Relaxed structures from a DFT study of gaseous MoOCl(NH2); name: amidochlorooxomolybdenum

They can include metastable forms and fragments. An ion may have rearranged or come apart. Learned potentials proposed many of the starting structures.

The neutral form of MoOCl(NH2) (1 Cl, 2 H, 1 Mo, 1 N and 1 O atoms, triplet), relaxed in ωB97X-D3(BJ):
6
pbc="F F F"
Mo -0.766 0.151 0.362
O -2.07 0.964 -0.246
Cl -0.572 -0.213 2.616
N 0.834 -0.204 -0.692
H 1.115 0.28 -1.532
H 1.459 -0.978 -0.507

The cation of MoOCl(NH2) (1 Cl, 2 H, 1 Mo, 1 N and 1 O atoms, charge +1, doublet), relaxed in ωB97X-D3(BJ):
6
pbc="F F F"
Mo -0.448 0.493 0.551
O -1.624 1.299 -0.226
Cl -0.959 -0.56 2.402
N 0.794 -0.226 -0.645
H 1.466 -0.964 -0.435
H 0.77 -0.042 -1.648

The anion of MoOCl(NH2) (1 Cl, 2 H, 1 Mo, 1 N and 1 O atoms, charge -1, doublet), relaxed in ωB97X-D3(BJ):
6
pbc="F F F"
Mo -0.711 0.175 0.435
O -2.128 0.598 -0.361
Cl -0.63 0.048 2.786
N 0.921 -0.224 -0.652
H 1.498 0.498 -1.06
H 1.05 -1.095 -1.148
